Relaxed structures: R-3m KErS2(10-11) on R-3m Bi2GeTe4(0001)

4 cells of KErS2(10-11) on 7 of Bi2GeTe4(0001), with [01-1-1] along [10-10]; the film is strained by −0.3% and −2.5% in the plane and +0.8% along its normal. The learned potential PET-MAD placed the film on the substrate, for up to three pairs of terminations. DFT then relaxed up to 6 Å on each side of the interface, with the rest of the substrate held and the rest of the film rigid, and the same atoms of each slab alone.

The interface (28 Bi, 24 Er, 14 Ge, 24 K, 48 S and 56 Te atoms), relaxed in r2SCAN+rVV10:
194
Lattice="0 7.5043 0 -15.1641 -3.7521 0 0 0 64" pbc="T T F"
Te -12.995 -2.5 7.739
Te -15.161 1.252 7.739
Te -10.829 1.252 7.739
Te -6.496 1.252 7.739
Te -2.163 1.252 7.739
Te -8.662 5.005 7.739
Te -4.33 5.005 7.739
Bi -15.159 -3.751 9.481
Bi -12.992 0.001 9.481
Bi -8.66 0.002 9.481
Bi -4.327 0.001 9.481
Bi -10.826 3.754 9.481
Bi -6.493 3.754 9.481
Bi -2.161 3.754 9.481
Te -15.162 -1.249 11.589
Te -10.83 -1.249 11.589
Te -6.497 -1.249 11.589
Te -12.996 2.503 11.589
Te -8.663 2.503 11.589
Te -4.331 2.503 11.589
Te -2.164 6.255 11.589
Ge -12.998 -2.501 13.226
Ge -10.832 1.251 13.226
Ge -6.499 1.251 13.226
Ge -2.166 1.251 13.226
Ge -8.665 5.003 13.226
Ge -4.333 5.003 13.226
Ge 0 5.003 13.226
Te -12.998 0 14.873
Te -8.665 0 14.873
Te -4.333 0 14.873
Te 0 0 14.873
Te -10.832 3.752 14.873
Te -6.499 3.752 14.873
Te -2.166 3.752 14.873
Bi -10.832 -1.251 16.966
Bi -6.499 -1.251 16.966
Bi -12.998 2.501 16.966
Bi -8.665 2.501 16.966
Bi -4.333 2.501 16.966
Bi 0 2.501 16.966
Bi -2.166 6.254 16.966
Te -12.998 -2.501 18.712
Te -10.832 1.251 18.712
Te -6.499 1.251 18.712
Te -2.166 1.251 18.712
Te -8.665 5.003 18.712
Te -4.333 5.003 18.712
Te 0 5.003 18.712
Te -12.998 0 21.833
Te -8.665 0 21.833
Te -4.333 0 21.833
Te 0 0 21.833
Te -10.832 3.752 21.833
Te -6.499 3.752 21.833
Te -2.166 3.752 21.833
Bi -10.832 -1.251 23.579
Bi -6.499 -1.251 23.579
Bi -12.998 2.501 23.579
Bi -8.665 2.501 23.579
Bi -4.333 2.501 23.579
Bi 0 2.501 23.579
Bi -2.166 6.254 23.579
Te -12.998 -2.501 25.671
Te -10.832 1.251 25.671
Te -6.499 1.251 25.671
Te -2.166 1.251 25.671
Te -8.665 5.003 25.671
Te -4.333 5.003 25.671
Te 0 5.003 25.671
Ge -12.998 0 27.319
Ge -8.665 0 27.319
Ge -4.333 0 27.319
Ge 0 0 27.319
Ge -10.832 3.752 27.319
Ge -6.499 3.752 27.319
Ge -2.166 3.752 27.319
Te -15.146 -1.247 28.988
Te -10.847 -1.238 28.995
Te -6.524 -1.23 28.961
Te -12.991 2.528 28.982
Te -8.653 2.514 28.976
Te -4.308 2.509 28.962
Te -2.161 6.253 28.96
Bi -4.335 5.086 31.002
Bi -13.033 -2.479 31.101
Bi -6.514 1.24 31.086
Bi -2.209 1.188 31.073
Bi -15.125 1.254 31.072
Bi -10.842 1.25 31.087
Bi -8.665 4.991 31.052
Te -2.238 3.745 32.688
Te -8.653 -0.01 32.801
Te -10.832 3.778 32.839
Te -6.469 3.793 32.779
Te -12.981 0.021 32.859
Te -4.339 0.007 32.858
Te -0.019 0.001 32.866
K -8.471 2.444 35.372
K -0.588 4.442 35.473
S -2.112 1.688 36.137
S -13.511 -1.148 36.2
S -9.729 -0.236 36.178
S -5.984 0.766 36.159
Er -3.74 -0.059 37.226
Er -15.087 -2.923 37.274
Er -11.307 -2.006 37.265
Er -7.494 -1.05 37.278
S -12.774 3.347 38.021
S -8.959 4.251 37.988
S -5.173 5.268 38.009
S -1.399 6.154 37.984
K -10.314 1.59 38.696
K -6.426 2.57 38.712
K -2.732 3.488 38.668
K -14.012 0.672 38.759
S -11.534 -1.081 39.701
S -7.763 -0.124 39.702
S -3.954 0.816 39.688
S -0.183 1.752 39.703
Er -13.028 -3.185 40.546
Er -5.441 -1.301 40.54
Er -1.655 -0.371 40.549
Er -9.229 -2.254 40.553
S -14.525 2.281 41.463
S -10.734 3.219 41.463
S -6.943 4.157 41.463
S -3.152 5.096 41.463
K -12.027 0.551 42.253
K -8.236 1.489 42.253
K -4.445 2.427 42.253
K -0.654 3.365 42.253
S -13.32 -2.118 43.045
S -9.529 -1.18 43.045
S -5.738 -0.242 43.045
S -1.947 0.696 43.045
Er -14.802 3.342 43.969
Er -11.011 4.28 43.969
Er -7.22 5.218 43.969
Er -3.429 6.156 43.969
S -12.491 2.236 44.893
S -8.7 3.174 44.893
S -4.909 4.112 44.893
S -1.118 5.05 44.893
K -13.784 -0.433 45.684
K -9.993 0.505 45.684
K -6.202 1.443 45.684
K -2.411 2.381 45.684
S -15.077 -3.102 46.475
S -11.286 -2.163 46.475
S -7.495 -1.226 46.475
S -3.704 -0.288 46.475
Er -12.767 3.296 47.4
Er -8.976 4.234 47.4
Er -5.185 5.172 47.4
Er -1.394 6.11 47.4
S -14.248 1.252 48.324
S -10.457 2.19 48.324
S -6.666 3.128 48.324
S -2.875 4.066 48.324
K -11.75 -0.479 49.114
K -7.959 0.459 49.114
K -4.168 1.397 49.114
K -0.377 2.335 49.114
S -13.042 -3.147 49.906
S -9.251 -2.209 49.906
S -5.46 -1.271 49.906
S -1.669 -0.333 49.906
Er -14.539 2.312 50.866
Er -10.748 3.233 50.861
Er -6.957 4.188 50.866
Er -3.166 5.109 50.861
S -12.229 1.088 51.706
S -8.415 2.025 51.695
S -4.647 2.964 51.706
S -0.833 3.901 51.695
K -13.471 -1.563 52.726
K -9.742 -0.654 52.676
K -5.889 0.313 52.726
K -2.16 1.222 52.676
S -11.017 4.176 53.42
S -3.435 6.052 53.42
S -14.799 3.296 53.477
S -7.217 5.172 53.477
Er -12.441 1.966 54.206
Er -8.688 2.945 54.162
Er -4.858 3.842 54.206
Er -1.106 4.821 54.162
S -14.062 0.235 55.335
S -10.204 1.094 55.258
S -6.48 2.111 55.335
S -2.622 2.97 55.258
K -7.791 -0.488 56.174
K -0.209 1.388 56.174

The strained slab of R-3m KErS2(10-11) alone (24 Er, 24 K and 48 S atoms), relaxed in r2SCAN+rVV10:
96
Lattice="0 7.5043 0 -15.1641 -3.7521 0 0 0 34.56" pbc="T T F"
K -8.373 2.325 6.846
K -0.791 4.202 6.846
S -9.693 -0.261 7.731
S -2.112 1.616 7.732
S -13.541 -1.143 7.781
S -5.959 0.733 7.781
Er -15.072 -2.945 8.891
Er -11.317 -1.978 8.858
Er -7.49 -1.07 8.891
Er -3.735 -0.101 8.858
S -8.965 4.227 9.55
S -1.383 6.103 9.55
S -12.752 3.349 9.614
S -5.17 5.225 9.614
K -14.016 0.66 10.319
K -10.301 1.572 10.272
K -6.434 2.537 10.319
K -2.718 3.449 10.273
S -11.525 -1.099 11.305
S -7.759 -0.16 11.314
S -3.943 0.778 11.305
S -0.177 1.716 11.314
Er -13.015 -3.218 12.149
Er -5.433 -1.342 12.149
Er -9.224 5.209 12.147
Er -1.642 7.085 12.148
S -14.515 2.239 13.065
S -10.724 3.177 13.065
S -6.933 4.115 13.065
S -3.142 5.053 13.065
K -12.018 0.508 13.855
K -8.226 1.446 13.855
K -4.436 2.384 13.855
K -0.644 3.322 13.855
S -13.31 -2.16 14.647
S -9.519 -1.222 14.647
S -5.728 -0.284 14.647
S -1.937 0.654 14.647
Er -14.792 3.299 15.571
Er -11.001 4.237 15.571
Er -7.21 5.176 15.571
Er -3.419 6.114 15.571
S -12.481 2.193 16.495
S -8.69 3.131 16.495
S -4.899 4.069 16.495
S -1.108 5.007 16.495
K -13.774 -0.476 17.286
K -9.983 0.462 17.286
K -6.192 1.4 17.286
K -2.401 2.338 17.286
S -15.067 -3.144 18.078
S -11.276 -2.206 18.078
S -7.485 -1.268 18.078
S -3.694 -0.33 18.078
Er -12.757 3.254 19.002
Er -8.966 4.192 19.002
Er -5.175 5.13 19.002
Er -1.384 6.068 19.002
S -14.238 1.209 19.926
S -10.447 2.147 19.926
S -6.656 3.086 19.926
S -2.865 4.024 19.926
K -11.74 -0.521 20.716
K -7.949 0.417 20.716
K -4.158 1.355 20.716
K -0.367 2.293 20.716
S -13.032 -3.19 21.508
S -9.241 -2.252 21.508
S -5.45 -1.314 21.508
S -1.659 -0.376 21.508
Er -14.529 2.269 22.468
Er -10.738 3.19 22.463
Er -6.947 4.146 22.468
Er -3.156 5.066 22.463
S -12.219 1.046 23.308
S -8.405 1.983 23.297
S -4.637 2.922 23.308
S -0.823 3.859 23.297
K -13.461 -1.605 24.328
K -9.732 -0.696 24.278
K -5.88 0.271 24.328
K -2.15 1.18 24.278
S -11.007 4.133 25.022
S -3.425 6.009 25.022
S -14.789 3.254 25.079
S -7.207 5.13 25.079
Er -12.431 1.923 25.808
Er -8.678 2.902 25.764
Er -4.848 3.799 25.808
Er -1.096 4.779 25.764
S -14.052 0.193 26.937
S -10.194 1.052 26.86
S -6.47 2.069 26.937
S -2.612 2.928 26.86
K -7.781 -0.53 27.776
K -0.199 1.346 27.776
